Relaxed structures from a DFT study of these cases:
- a regular C-C bond near the interface of SiO2 on the polar faces of 4H-SiC (model 4)
- a regular C-C bond with added H near the interface of SiO2 on the polar faces of 4H-SiC (model 4)

They can include metastable forms and reference structures, such as a clean host or a free molecule. Learned potentials proposed many of the starting structures, and made any amorphous part.

A periodic cell (C92H9O62Si118, charge -1), relaxed in r2SCAN:
281
Lattice="11.0972 0 0 -0.4268 11.089 0 -0.2095 -0.4619 25.8273" pbc="T T T"
C 10.217 9.215 0.542
C 8.884 4.118 0.616
C 1.658 0.38 0.676
C 9.74 1.115 0.69
C 6.704 1.908 0.659
C 0.767 3.324 0.684
C -0.037 6.288 0.722
C 7.178 9.959 0.681
C 4.183 10.657 0.733
C 3.773 2.567 0.817
C 5.922 4.71 0.799
C 2.952 5.531 0.767
C 8.05 7.032 0.777
C 5.076 7.731 0.828
C 2.187 8.553 0.761
Si 6.318 0.147 1.251
Si 0.361 1.594 1.312
Si 8.443 2.362 1.267
Si 2.485 3.812 1.347
Si 10.6 4.581 1.304
Si 1.682 6.781 1.3
Si 9.774 7.518 1.301
Si 0.81 9.744 1.302
Si 8.922 10.457 1.256
Si 3.351 0.836 1.369
Si 7.629 5.302 1.363
Si 4.648 5.999 1.367
Si 6.777 8.234 1.387
Si 5.448 3.05 1.51
Si 3.846 8.965 1.515
C 8.433 2.336 3.148
C 6.351 0.122 3.193
C 0.399 1.566 3.174
C 2.489 3.808 3.233
C 10.617 4.599 3.171
C 7.632 5.288 3.24
C 1.668 6.788 3.216
C 9.769 7.528 3.212
C 0.802 9.719 3.209
C 8.918 10.466 3.162
C 3.362 0.84 3.261
C 5.476 3.055 3.345
C 4.657 6.013 3.268
C 6.781 8.254 3.269
C 3.814 8.982 3.349
Si 9.768 1.165 3.817
Si 0.73 3.308 3.839
Si 8.954 4.015 3.846
Si -0.051 6.29 3.832
Si 10.18 9.248 3.841
Si 7.218 9.991 3.842
Si 1.645 0.359 3.852
Si 6.784 1.831 3.871
Si 3.751 2.577 3.902
Si 5.942 4.794 3.904
Si 2.928 5.526 3.859
Si 8.068 7.009 3.865
Si 5.091 7.737 3.914
Si 2.078 8.493 3.881
Si 4.235 10.724 3.893
Si 10.182 2.823 5.61
C 9.737 1.027 5.729
C 0.861 3.337 5.74
C -0.058 6.273 5.744
C 10.188 9.236 5.746
C 1.643 0.367 5.758
C 6.792 1.837 5.778
C 3.783 2.573 5.786
C 8.854 4.106 5.75
C 5.924 4.797 5.788
C 2.931 5.543 5.756
C 8.059 7.021 5.765
C 5.077 7.751 5.792
C 2.073 8.5 5.769
C 7.2 9.983 5.752
C 4.225 10.723 5.781
Si 8.066 0.605 6.41
Si 5.08 1.354 6.41
Si 2.068 2.099 6.4
Si 7.212 3.568 6.416
Si 4.21 4.306 6.387
Si 1.223 5.037 6.38
Si 9.329 5.777 6.392
Si 6.354 6.518 6.407
Si 3.36 7.262 6.39
Si 0.362 8 6.383
Si 8.479 8.751 6.38
Si 5.504 9.485 6.403
Si 2.506 10.23 6.392
Si 10.602 10.963 6.39
H 10.162 2.778 7.491
C -0.06 -0.115 8.3
C 8.058 0.612 8.325
C 5.077 1.347 8.316
C 2.071 2.102 8.3
C 7.211 3.562 8.328
C 4.217 4.302 8.28
C 1.22 5.042 8.281
C 9.331 5.777 8.299
C 6.339 6.521 8.303
C 3.359 7.263 8.287
C 0.364 8.006 8.29
C 8.475 8.747 8.289
C 5.5 9.486 8.314
C 2.51 10.23 8.293
C 10.184 2.817 8.575
Si 1.654 0.381 8.907
Si 3.788 2.582 8.906
Si 5.917 4.791 8.92
Si 2.934 5.527 8.889
Si -0.057 6.268 8.9
Si 8.044 7.015 8.903
Si 5.061 7.761 8.924
Si 2.081 8.499 8.899
Si 10.181 9.249 8.905
Si 7.209 9.978 8.945
Si 4.215 10.711 8.942
Si 9.747 1.064 9.013
Si 6.782 1.842 8.955
Si 0.819 3.341 8.98
Si 8.897 4.079 9.002
C 1.661 0.393 10.786
C 3.794 2.577 10.787
C 5.909 4.788 10.814
C 2.939 5.515 10.766
C -0.053 6.269 10.783
C 8.035 7.014 10.783
C 5.056 7.765 10.828
C 2.081 8.496 10.786
C 10.184 9.253 10.796
C 9.744 1.073 10.912
C 6.781 1.844 10.863
C 0.808 3.346 10.874
C 8.91 4.077 10.902
C 7.209 9.979 10.86
C 4.213 10.706 10.86
Si 3.368 0.881 11.449
Si 0.371 1.605 11.449
Si 2.535 3.791 11.448
Si 4.624 6.028 11.409
Si 1.666 6.75 11.369
Si 9.76 7.511 11.352
Si 6.773 8.253 11.447
Si 0.809 9.755 11.378
Si 6.353 0.119 11.496
Si 8.482 2.344 11.526
Si 5.471 3.061 11.462
Si 10.628 4.587 11.529
Si 7.603 5.296 11.453
Si 3.76 8.977 11.491
Si 8.912 10.434 11.554
C 1.7 6.698 13.215
C 9.753 7.508 13.175
C 0.849 9.803 13.226
C 0.356 1.612 13.308
C 7.565 5.282 13.337
C 4.604 6.032 13.286
C 6.779 8.246 13.344
C 6.351 0.121 13.402
C 3.405 1.031 13.373
C 5.317 3.015 13.386
C 2.644 3.672 13.35
C 8.466 2.358 13.45
C 10.653 4.609 13.541
C 3.739 8.978 13.475
C 8.921 10.41 13.586
C 3.784 2.577 13.813
Si 8.099 7.019 13.85
Si 1.673 0.42 13.896
Si 5.812 4.777 13.922
Si 2.937 5.468 13.893
Si 5.089 7.71 13.948
Si 1.907 8.427 13.949
Si 9.782 1.108 14.036
Si 6.731 1.86 14.028
Si 0.869 3.288 13.993
Si 0.007 6.479 13.963
Si 10.354 9.103 13.97
Si 4.19 10.757 13.989
Si 8.862 4.114 14.053
Si 7.136 9.937 14.088
H 3.771 2.585 14.906
C 0.389 8.014 15.179
O 1.504 0.446 15.549
O 2.808 5.454 15.526
O 8.423 6.985 15.467
O 0.897 3.026 15.641
O 5.632 4.894 15.554
O 5.356 7.501 15.569
O 4.238 10.68 15.635
O 10.059 1.217 15.671
O 6.912 1.913 15.661
O 8.588 4.347 15.679
O 6.752 9.858 15.718
Si 0.477 1.543 16.201
H 0.395 8.072 16.261
Si 8.435 5.745 16.515
Si 5.588 6.205 16.53
Si 5.434 10.21 16.632
Si 2.877 5.505 17.134
Si 6.701 1.844 17.255
O 7.022 6.02 17.322
O 9.759 5.739 17.43
O 1.421 6.108 17.542
O 4.284 6.271 17.5
O 6.234 0.351 17.603
O 5.491 2.854 17.589
O 0.577 1.47 17.79
O 4.846 9.186 17.767
O 3.167 4.112 17.907
O 7.997 2.034 18.224
Si -0.044 6.215 18.249
O -0.375 7.771 18.581
Si 4.439 3.434 18.662
O 10.478 10.39 19.142
Si 0.225 0.88 19.245
Si 4.567 9.62 19.319
O 3.923 -0.262 19.466
O 3.717 2.288 19.494
O 0.034 5.244 19.563
Si -0.032 8.961 19.621
O 5.369 4.321 19.674
O 1.572 9.014 19.742
O 10.101 1.785 19.823
Si 8.48 1.977 19.787
O 5.951 9.988 20.007
O 1.568 0.927 20.15
Si 3.188 0.967 20.206
O 2.239 6.477 20.217
O 4.017 8.365 20.19
O 7.903 3.386 20.389
Si 2.514 8.028 20.616
O 7.934 0.764 20.729
Si 1.082 5.461 20.76
Si 6.419 3.896 20.852
O 8.256 9.284 20.931
O 10.576 8.499 21.094
Si 7.058 10.343 21.088
O 1.819 4.163 21.39
O 5.779 2.601 21.571
O 8.572 6.756 21.71
O 3.635 1.078 21.766
Si 9.15 8.266 21.801
O 6.531 5.15 21.861
O 0.396 6.184 22.034
O 2.136 8.223 22.192
Si 4.561 2.163 22.519
O 6.548 10.068 22.602
Si 7.492 6.103 22.74
Si 2.44 4.381 22.896
O 3.778 3.514 22.951
Si 1.392 7.036 23.03
O 2.621 5.964 23.284
O 6.637 7.374 23.362
O 9.18 8.569 23.402
Si 6.244 8.939 23.735
O 5.201 1.537 23.869
O 8.249 5.165 23.86
O 4.636 9.017 23.937
O 7.638 2.552 24.02
O -0.029 10.078 24.049
O 2.977 -0.368 24.112
O 1.038 1.442 24.081
O 10.115 3.218 24.065
O 1.442 3.953 24.06
O 0.328 7.489 24.158
Si 10.371 8.699 24.514
Si 8.653 3.718 24.562
Si 1.487 0.002 24.658
Si 0.475 2.841 24.675
Si 6.264 2.275 24.851
Si 3.469 9.615 24.873
O 7.034 9.456 25.049
O 5.732 3.835 25.203
O 2.458 8.317 25.194
H 9.534 0.652 25.417
H 2.785 5.089 25.505
H -0.242 5.843 25.456
H 7.802 6.583 25.514
H 3.63 2.108 25.551
H 4.808 7.272 25.563

A periodic cell (C92H9O62Si118, net moment 1 μB), relaxed in r2SCAN:
281
Lattice="11.0972 0 0 -0.4268 11.089 0 -0.2095 -0.4619 25.8273" pbc="T T T"
C 8.886 4.12 0.639
C 10.214 9.214 0.551
C 1.647 0.393 0.706
C 9.739 1.122 0.714
C 6.714 1.916 0.684
C 0.763 3.329 0.707
C 7.177 9.963 0.678
C 4.182 10.665 0.737
C 3.77 2.574 0.824
C 5.923 4.715 0.806
C 2.948 5.534 0.773
C -0.042 6.279 0.757
C 8.048 7.031 0.784
C 5.072 7.736 0.821
C 2.184 8.56 0.761
Si 6.317 0.151 1.252
Si 0.353 1.607 1.34
Si 8.453 2.371 1.293
Si 10.595 4.569 1.337
Si 1.681 6.787 1.301
Si 9.771 7.52 1.305
Si 0.806 9.747 1.307
Si 8.921 10.458 1.253
Si 3.35 0.841 1.372
Si 2.481 3.817 1.35
Si 7.63 5.304 1.367
Si 4.646 6.006 1.357
Si 6.772 8.237 1.376
Si 5.447 3.056 1.512
Si 3.843 8.971 1.51
C 6.352 0.128 3.192
C 0.367 1.599 3.229
C 8.474 2.35 3.207
C 2.494 3.814 3.25
C 10.606 4.558 3.231
C 1.665 6.791 3.217
C 9.767 7.524 3.214
C 0.798 9.726 3.212
C 8.915 10.461 3.178
C 3.358 0.846 3.262
C 5.48 3.06 3.345
C 7.628 5.295 3.257
C 4.658 6.019 3.259
C 6.779 8.256 3.26
C 3.812 8.986 3.345
Si 9.754 1.104 3.835
Si -0.05 6.292 3.844
Si 10.187 9.239 3.846
Si 7.205 9.985 3.841
Si 1.645 0.363 3.863
Si 6.783 1.833 3.88
Si 3.763 2.574 3.907
Si 0.787 3.326 3.862
Si 8.907 4.063 3.868
Si 5.927 4.8 3.905
Si 2.935 5.543 3.861
Si 8.065 7.025 3.869
Si 5.088 7.743 3.911
Si 2.078 8.499 3.88
Si 4.232 10.727 3.892
C 9.755 1.103 5.736
C 0.792 3.322 5.747
C 2.933 5.544 5.749
C -0.055 6.284 5.739
C 10.186 9.243 5.741
C 7.203 9.982 5.74
C 1.648 0.366 5.753
C 6.783 1.838 5.769
C 3.779 2.578 5.781
C 8.909 4.057 5.756
C 5.927 4.802 5.778
C 8.058 7.02 5.759
C 5.077 7.755 5.784
C 2.074 8.503 5.763
C 4.226 10.725 5.774
Si 8.058 0.607 6.394
Si 5.074 1.352 6.412
Si 2.069 2.095 6.393
Si 10.187 2.825 6.385
Si 7.206 3.566 6.399
Si 4.213 4.309 6.389
Si 1.223 5.048 6.373
Si 9.337 5.784 6.384
Si 6.351 6.524 6.407
Si 3.36 7.267 6.391
Si 0.366 8.009 6.385
Si 8.48 8.75 6.382
Si 5.503 9.488 6.403
Si 2.511 10.23 6.391
Si 10.61 10.967 6.382
C -0.056 -0.117 8.277
C 8.051 0.592 8.286
C 5.075 1.348 8.307
C 2.076 2.104 8.28
C 10.205 2.828 8.283
C 7.195 3.579 8.29
C 4.215 4.305 8.27
C 1.225 5.049 8.261
C 9.332 5.783 8.277
C 6.338 6.526 8.293
C 3.36 7.266 8.279
C 0.366 8.01 8.28
C 8.476 8.747 8.279
C 5.5 9.487 8.306
C 2.512 10.231 8.283
Si 1.657 0.382 8.895
Si 9.751 1.101 8.941
Si 6.787 1.845 8.944
Si 3.79 2.583 8.899
Si 0.801 3.337 8.917
Si 8.918 4.056 8.936
Si 5.913 4.798 8.912
Si 2.935 5.531 8.883
Si -0.056 6.272 8.888
Si 8.045 7.016 8.895
Si 5.061 7.764 8.922
Si 2.083 8.502 8.896
Si 10.181 9.253 8.898
Si 7.208 9.974 8.938
Si 4.216 10.712 8.94
H 8.498 2.341 9.615
C 1.665 0.394 10.767
C 3.79 2.578 10.771
C 0.792 3.342 10.817
C 5.91 4.787 10.797
C 2.939 5.516 10.751
C -0.049 6.272 10.763
C 8.037 7.017 10.765
C 5.057 7.766 10.818
C 2.083 8.498 10.775
C 10.187 9.255 10.779
C 7.21 9.982 10.845
C 4.213 10.704 10.849
C 9.763 1.077 10.869
C 6.761 1.839 10.86
C 8.928 4.086 10.861
Si 9.763 7.512 11.337
Si 3.369 0.881 11.438
Si 0.376 1.608 11.423
Si 2.524 3.79 11.419
Si 7.609 5.296 11.427
Si 4.625 6.029 11.401
Si 1.668 6.752 11.36
Si 6.775 8.254 11.438
Si 0.811 9.757 11.366
Si 6.35 0.115 11.491
Si 8.486 2.346 11.499
Si 5.464 3.063 11.453
Si 10.634 4.589 11.505
Si 3.761 8.976 11.487
Si 8.917 10.44 11.528
C 1.702 6.699 13.202
C 9.755 7.51 13.156
C 0.851 9.804 13.21
C 0.356 1.615 13.281
C 2.636 3.671 13.323
C 7.571 5.277 13.31
C 4.605 6.031 13.273
C 6.782 8.245 13.331
C 6.351 0.121 13.391
C 3.405 1.032 13.358
C 8.468 2.359 13.429
C 5.315 3.016 13.371
C 10.657 4.609 13.514
C 3.74 8.978 13.465
C 8.922 10.415 13.56
C 3.779 2.579 13.792
Si 8.103 7.017 13.833
Si 1.672 0.423 13.88
Si 5.816 4.777 13.906
Si 2.936 5.465 13.881
Si 0.008 6.48 13.947
Si 5.091 7.709 13.94
Si 1.907 8.428 13.939
Si 9.783 1.111 14.016
Si 6.733 1.861 14.017
Si 0.867 3.288 13.976
Si 8.867 4.113 14.033
Si 10.354 9.106 13.953
Si 4.19 10.758 13.983
Si 7.138 9.938 14.077
H 3.761 2.593 14.885
C 0.388 8.016 15.164
O 8.429 6.98 15.447
O 1.502 0.448 15.529
O 5.645 4.894 15.536
O 2.811 5.437 15.513
O 10.06 1.216 15.65
O 6.916 1.918 15.648
O 0.893 3.025 15.621
O 5.362 7.498 15.557
O 4.242 10.681 15.627
O 8.6 4.348 15.658
O 6.755 9.858 15.704
Si 0.475 1.543 16.188
H 0.391 8.072 16.245
Si 8.446 5.743 16.502
Si 5.597 6.201 16.518
Si 5.438 10.211 16.625
Si 2.883 5.496 17.123
Si 6.708 1.848 17.245
O 7.032 6.017 17.307
O 9.771 5.739 17.414
O 1.43 6.104 17.535
O 4.292 6.263 17.484
O 6.244 0.353 17.591
O 5.498 2.857 17.581
O 0.577 1.465 17.776
O 4.849 9.188 17.761
O 3.173 4.107 17.905
O 8.004 2.041 18.214
Si -0.035 6.212 18.242
O -0.365 7.768 18.576
Si 4.449 3.432 18.659
O 10.486 10.388 19.141
Si 0.233 0.879 19.237
Si 4.572 9.615 19.315
O 3.932 -0.265 19.47
O 3.734 2.287 19.5
O 0.039 5.243 19.559
Si -0.025 8.958 19.617
O 5.378 4.317 19.675
O 1.578 9.012 19.748
O 10.108 1.785 19.815
Si 8.488 1.978 19.777
O 5.959 9.978 20.003
O 1.577 0.932 20.141
Si 3.197 0.967 20.205
O 2.243 6.471 20.23
O 4.021 8.362 20.191
O 7.911 3.385 20.389
Si 2.519 8.025 20.62
O 7.937 0.765 20.717
Si 1.081 5.456 20.761
Si 6.428 3.893 20.852
O 8.261 9.286 20.936
O 10.58 8.492 21.091
Si 7.063 10.345 21.079
O 1.813 4.157 21.403
O 5.795 2.6 21.585
O 8.572 6.754 21.718
O 3.641 1.078 21.771
Si 9.155 8.263 21.797
O 6.535 5.144 21.87
O 0.392 6.178 22.038
O 2.137 8.218 22.2
Si 4.57 2.162 22.521
O 6.551 10.076 22.599
Si 7.487 6.107 22.742
Si 2.446 4.377 22.9
O 3.787 3.512 22.958
Si 1.389 7.029 23.029
O 2.617 5.959 23.297
O 6.635 7.38 23.371
O 9.186 8.564 23.404
Si 6.248 8.948 23.729
O 5.207 1.54 23.884
O 8.238 5.175 23.881
O 4.641 9.034 23.945
O 7.655 2.549 24.042
O 2.97 -0.346 24.139
O 1.005 1.439 24.105
O 10.122 3.252 24.087
O 1.469 3.939 24.085
O -0.023 10.068 24.072
O 0.333 7.474 24.174
Si 10.374 8.685 24.513
Si 8.654 3.732 24.572
Si 1.474 0.008 24.677
Si 0.475 2.85 24.688
Si 6.275 2.276 24.858
Si 3.468 9.627 24.873
O 7.041 9.467 25.049
O 5.745 3.837 25.214
O 2.457 8.329 25.199
H 9.537 0.671 25.441
H 2.775 5.083 25.51
H -0.255 5.8 25.489
H 7.8 6.57 25.52
H 3.626 2.123 25.558
H 4.802 7.281 25.555

A periodic cell (C92H9O62Si118, net moment 1 μB), relaxed in r2SCAN:
281
Lattice="11.0972 0 0 -0.4268 11.089 0 -0.2095 -0.4619 25.8273" pbc="T T T"
C 8.882 4.119 0.641
C 10.211 9.211 0.551
C 1.644 0.39 0.707
C 9.736 1.12 0.715
C 6.711 1.915 0.687
C 0.76 3.327 0.708
C 7.174 9.961 0.681
C 4.18 10.662 0.739
C 3.768 2.572 0.824
C 5.92 4.713 0.811
C 2.946 5.532 0.776
C -0.045 6.277 0.759
C 8.045 7.029 0.789
C 5.07 7.734 0.825
C 2.182 8.557 0.763
Si 6.315 0.149 1.255
Si 0.35 1.605 1.341
Si 8.449 2.371 1.295
Si 10.591 4.568 1.338
Si 1.679 6.785 1.304
Si 9.768 7.518 1.308
Si 0.803 9.743 1.306
Si 8.918 10.455 1.253
Si 3.349 0.84 1.371
Si 2.479 3.815 1.351
Si 7.627 5.302 1.372
Si 4.644 6.004 1.363
Si 6.77 8.236 1.381
Si 5.444 3.054 1.516
Si 3.841 8.969 1.513
C 6.35 0.126 3.196
C 0.363 1.597 3.23
C 8.469 2.35 3.207
C 2.493 3.812 3.25
C 10.601 4.558 3.231
C 1.663 6.787 3.22
C 9.765 7.523 3.217
C 0.795 9.721 3.21
C 8.912 10.457 3.177
C 3.357 0.845 3.261
C 5.477 3.058 3.35
C 7.625 5.292 3.263
C 4.656 6.016 3.265
C 6.776 8.254 3.266
C 3.81 8.984 3.348
Si 9.746 1.101 3.829
Si -0.053 6.29 3.847
Si 10.184 9.238 3.849
Si 7.203 9.983 3.847
Si 1.645 0.357 3.856
Si 6.78 1.832 3.885
Si 3.758 2.571 3.911
Si 0.784 3.327 3.857
Si 8.905 4.06 3.874
Si 5.926 4.797 3.912
Si 2.933 5.54 3.864
Si 8.062 7.023 3.874
Si 5.086 7.741 3.915
Si 2.076 8.496 3.883
Si 4.23 10.725 3.894
C 1.661 0.348 5.736
C 9.729 1.095 5.72
C 0.792 3.342 5.734
C -0.059 6.286 5.743
C 10.184 9.244 5.745
C 7.2 9.98 5.749
C 6.777 1.837 5.776
C 3.772 2.575 5.786
C 8.907 4.053 5.764
C 5.926 4.797 5.787
C 2.933 5.542 5.753
C 8.056 7.018 5.764
C 5.076 7.752 5.789
C 2.073 8.497 5.766
C 4.226 10.721 5.777
Si 11.037 -0.108 6.381
Si 8.049 0.606 6.403
Si 5.068 1.351 6.414
Si 2.049 2.089 6.394
Si 10.194 2.81 6.395
Si 7.207 3.562 6.411
Si 4.21 4.304 6.393
Si 1.221 5.053 6.374
Si 9.334 5.78 6.387
Si 6.349 6.521 6.411
Si 3.359 7.264 6.394
Si 0.362 8.01 6.387
Si 8.479 8.749 6.385
Si 5.501 9.485 6.407
Si 2.513 10.223 6.391
H 0.344 1.596 7.121
C -0.061 -0.123 8.294
C 8.052 0.609 8.306
C 5.074 1.346 8.311
C 2.078 2.104 8.296
C 10.177 2.826 8.319
C 7.206 3.563 8.311
C 4.216 4.303 8.275
C 1.222 5.047 8.265
C 9.328 5.782 8.282
C 6.336 6.522 8.297
C 3.358 7.263 8.283
C 0.363 8.008 8.284
C 8.473 8.747 8.283
C 5.499 9.486 8.31
C 2.511 10.227 8.286
Si 1.66 0.375 8.91
Si 6.779 1.842 8.947
Si 3.794 2.584 8.906
Si 0.793 3.34 8.933
Si 8.909 4.066 8.944
Si 5.915 4.793 8.916
Si 2.933 5.528 8.886
Si -0.058 6.27 8.892
Si 8.041 7.016 8.898
Si 5.06 7.762 8.925
Si 2.081 8.499 8.9
Si 10.177 9.242 8.905
Si 7.207 9.978 8.942
Si 4.215 10.71 8.943
Si 9.746 1.094 8.957
C 1.662 0.391 10.777
C 6.779 1.844 10.846
C 3.791 2.576 10.778
C 0.791 3.342 10.827
C 5.908 4.786 10.801
C 2.936 5.514 10.755
C -0.053 6.27 10.767
C 8.035 7.014 10.769
C 5.055 7.764 10.821
C 2.08 8.496 10.779
C 10.183 9.255 10.786
C 7.208 9.981 10.848
C 9.745 1.092 10.86
C 8.919 4.066 10.851
C 4.212 10.705 10.853
Si 9.759 7.511 11.342
Si 3.367 0.88 11.445
Si 0.366 1.607 11.425
Si 2.524 3.788 11.425
Si 7.608 5.289 11.427
Si 4.624 6.027 11.404
Si 1.665 6.749 11.364
Si 6.774 8.252 11.441
Si 0.81 9.754 11.373
Si 6.351 0.12 11.49
Si 8.482 2.346 11.502
Si 5.47 3.06 11.454
Si 10.624 4.584 11.506
Si 3.76 8.976 11.49
Si 8.912 10.445 11.529
C 1.699 6.697 13.207
C 9.753 7.509 13.16
C 0.849 9.802 13.216
C 0.352 1.613 13.283
C 2.635 3.67 13.327
C 7.57 5.276 13.31
C 4.603 6.03 13.276
C 6.78 8.244 13.333
C 6.349 0.122 13.391
C 3.402 1.03 13.364
C 8.464 2.358 13.425
C 5.315 3.013 13.372
C 10.652 4.607 13.514
C 3.738 8.977 13.469
C 8.92 10.415 13.561
C 3.779 2.577 13.796
Si 8.1 7.015 13.836
Si 1.669 0.421 13.883
Si 5.815 4.775 13.907
Si 2.935 5.463 13.885
Si 5.09 7.707 13.943
Si 1.905 8.426 13.944
Si 9.78 1.11 14.018
Si 6.732 1.86 14.019
Si 0.863 3.286 13.977
Si 8.864 4.112 14.035
Si 0.005 6.478 13.951
Si 10.352 9.105 13.957
Si 4.189 10.757 13.986
Si 7.135 9.938 14.077
H 3.762 2.592 14.889
C 0.385 8.013 15.168
O 8.426 6.976 15.45
O 1.496 0.448 15.532
O 5.645 4.892 15.537
O 2.809 5.436 15.517
O 6.918 1.917 15.649
O 0.889 3.024 15.622
O 5.362 7.496 15.56
O 4.241 10.68 15.629
O 10.054 1.218 15.651
O 8.598 4.344 15.66
O 6.753 9.858 15.704
Si 0.47 1.543 16.191
H 0.387 8.069 16.25
Si 8.444 5.74 16.504
Si 5.597 6.198 16.52
Si 5.438 10.21 16.628
Si 2.882 5.495 17.127
Si 6.708 1.847 17.247
O 7.031 6.013 17.31
O 9.77 5.736 17.415
O 1.429 6.103 17.538
O 4.291 6.261 17.486
O 6.244 0.353 17.593
O 5.497 2.857 17.582
O 0.571 1.464 17.778
O 4.85 9.188 17.764
O 3.171 4.105 17.908
O 8.003 2.04 18.217
Si -0.037 6.21 18.245
O -0.369 7.766 18.579
Si 4.448 3.43 18.661
O 10.484 10.387 19.144
Si 0.23 0.878 19.24
Si 4.568 9.613 19.318
O 3.926 -0.268 19.47
O 3.735 2.284 19.501
O 0.037 5.24 19.561
Si -0.029 8.956 19.62
O 5.377 4.315 19.678
O 10.106 1.784 19.819
Si 8.487 1.977 19.781
O 1.575 9.008 19.751
O 5.952 9.982 20.008
O 1.575 0.933 20.142
Si 3.195 0.965 20.207
O 2.241 6.468 20.232
O 4.018 8.359 20.192
O 7.91 3.384 20.392
Si 2.517 8.022 20.622
O 7.938 0.763 20.721
Si 1.079 5.453 20.763
Si 6.426 3.891 20.855
O 8.255 9.281 20.937
O 10.576 8.491 21.094
Si 7.06 10.344 21.083
O 1.81 4.154 21.406
O 5.794 2.596 21.586
O 8.569 6.751 21.72
O 3.64 1.076 21.772
Si 9.15 8.261 21.799
O 6.532 5.141 21.873
O 0.389 6.175 22.04
O 2.135 8.215 22.202
Si 4.569 2.16 22.523
O 6.55 10.075 22.603
Si 7.484 6.106 22.745
Si 2.445 4.374 22.902
O 3.787 3.512 22.956
Si 1.386 7.026 23.031
O 2.614 5.956 23.299
O 6.632 7.378 23.373
O 9.182 8.562 23.406
Si 6.245 8.947 23.732
O 5.205 1.54 23.887
O 8.234 5.175 23.884
O 4.637 9.032 23.946
O 7.652 2.548 24.045
O 2.967 -0.347 24.142
O 0.996 1.435 24.107
O 10.12 3.255 24.09
O 1.471 3.932 24.087
O -0.024 10.063 24.073
O 0.329 7.47 24.176
Si 10.371 8.682 24.514
Si 8.65 3.732 24.575
Si 1.471 0.005 24.679
Si 0.471 2.848 24.69
Si 6.272 2.275 24.861
Si 3.465 9.624 24.875
O 7.037 9.464 25.052
O 5.742 3.836 25.219
O 2.454 8.326 25.2
H 9.532 0.669 25.442
H 2.775 5.084 25.513
H -0.257 5.801 25.491
H 7.796 6.567 25.525
H 3.627 2.123 25.558
H 4.802 7.278 25.56
